Relaxed crystal structures

VGaGe (Fdd2), relaxed in r2SCAN:
{"group": "Fdd2", "cell": {"a": 4.909, "b": 8.613, "c": 8.358}, "sites": [["V", "8a", 0, 0, 0], ["Ga", "8a", 0, 0, 0.3292], ["Ge", "8a", 0, 0, 0.6744]]}

Li2NiGe (F-43m), relaxed in r2SCAN:
{"group": "F-43m", "cell": {"a": 5.779}, "sites": [["Ge", "4a", 0, 0, 0], ["Li", "4b", 0.5, 0.5, 0.5], ["Ni", "4c", 0.25, 0.25, 0.25], ["Li", "4d", 0.75, 0.75, 0.75]]}

TiNbGaGe3 (C2), relaxed in r2SCAN:
{"group": "C2", "cell": {"a": 5.052, "b": 8.629, "c": 5.071, "beta": 119.39}, "sites": [["Ti", "2a", 0, 0, 0], ["Nb", "2b", 0, 0.7497, 0.5], ["Ga", "2a", 0, 0.337, 0], ["Ge", "2a", 0, 0.67, 0], ["Ge", "2b", 0, 0.0808, 0.5], ["Ge", "2b", 0, 0.4156, 0.5]]}

TaAlGe (Cmcm), relaxed in r2SCAN:
{"group": "Cmcm", "cell": {"a": 3.749, "b": 13.998, "c": 3.695}, "sites": [["Ta", "4c", 0, 0.0975, 0.25], ["Al", "4c", 0, 0.7488, 0.25], ["Ge", "4c", 0, 0.4281, 0.25]]}

Ta2Al2GeSi (Amm2), relaxed in r2SCAN:
{"group": "Amm2", "cell": {"a": 3.676, "b": 3.711, "c": 13.814}, "sites": [["Ta", "2a", 0, 0, 0.101], ["Ta", "2b", 0.5, 0, 0.9095], ["Al", "2a", 0, 0, 0.7537], ["Al", "2b", 0.5, 0, 0.2552], ["Ge", "2a", 0, 0, 0.4391], ["Si", "2b", 0.5, 0, 0.5741]]}

ScMoGaGe3 (C2), relaxed in r2SCAN:
{"group": "C2", "cell": {"a": 5.052, "b": 8.687, "c": 5.108, "beta": 119.01}, "sites": [["Sc", "2a", 0, 0, 0], ["Mo", "2b", 0, 0.751, 0.5], ["Ga", "2a", 0, 0.3397, 0], ["Ge", "2a", 0, 0.6657, 0], ["Ge", "2b", 0, 0.0852, 0.5], ["Ge", "2b", 0, 0.4151, 0.5]]}

ZrNbGaGe3 (C2), relaxed in r2SCAN:
{"group": "C2", "cell": {"a": 5.17, "b": 8.812, "c": 5.187, "beta": 119.43}, "sites": [["Zr", "2a", 0, 0, 0], ["Nb", "2b", 0, 0.7498, 0.5], ["Ga", "2a", 0, 0.3383, 0], ["Ge", "2a", 0, 0.6673, 0], ["Ge", "2b", 0, 0.0849, 0.5], ["Ge", "2b", 0, 0.4124, 0.5]]}

Ti3NbGaGe7 (C2), relaxed in r2SCAN:
{"group": "C2", "cell": {"a": 5.042, "b": 8.629, "c": 10.113, "beta": 119.65}, "sites": [["Nb", "2a", 0, 0, 0], ["Ga", "2a", 0, 0.3329, 0], ["Ge", "2a", 0, 0.6718, 0], ["Ti", "2b", 0, 0.0029, 0.5], ["Ge", "2b", 0, 0.3355, 0.5], ["Ge", "2b", 0, 0.6705, 0.5], ["Ti", "4c", 0.0063, 0.751, 0.2532], ["Ge", "4c", -0.0013, 0.0847, 0.2504], ["Ge", "4c", 0.009, 0.4167, 0.2502]]}

Ti3NbGaGe7 (Pmm2), relaxed in r2SCAN:
{"group": "Pmm2", "cell": {"a": 3.676, "b": 3.658, "c": 14.37}, "sites": [["Nb", "1a", 0, 0, 0.102], ["Ti", "1b", 0, 0.5, 0.6021], ["Ti", "1c", 0.5, 0, 0.8889], ["Ti", "1d", 0.5, 0.5, 0.3955], ["Ge", "1a", 0, 0, 0.4318], ["Ge", "1b", 0, 0.5, 0.9322], ["Ge", "1c", 0.5, 0, 0.5559], ["Ge", "1d", 0.5, 0.5, 0.0574], ["Ge", "1a", 0, 0, 0.7445], ["Ga", "1b", 0, 0.5, 0.2495], ["Ge", "1c", 0.5, 0, 0.2494], ["Ge", "1d", 0.5, 0.5, 0.7455]]}

Ti3NbGaGe7 (Imm2), relaxed in r2SCAN:
{"group": "Imm2", "cell": {"a": 3.665, "b": 3.665, "c": 28.8}, "sites": [["Nb", "2a", 0, 0, 0.051], ["Ge", "2a", 0, 0, 0.5287], ["Ga", "2b", 0, 0.5, 0.1248], ["Ge", "2b", 0, 0.5, 0.6245], ["Ti", "2a", 0, 0, 0.6976], ["Ge", "2a", 0, 0, 0.2159], ["Ge", "2b", 0, 0.5, 0.2778], ["Ti", "2b", 0, 0.5, 0.8016], ["Ge", "2a", 0, 0, 0.373], ["Ge", "2a", 0, 0, 0.8726], ["Ti", "2b", 0, 0.5, 0.4447], ["Ge", "2b", 0, 0.5, 0.9661]]}
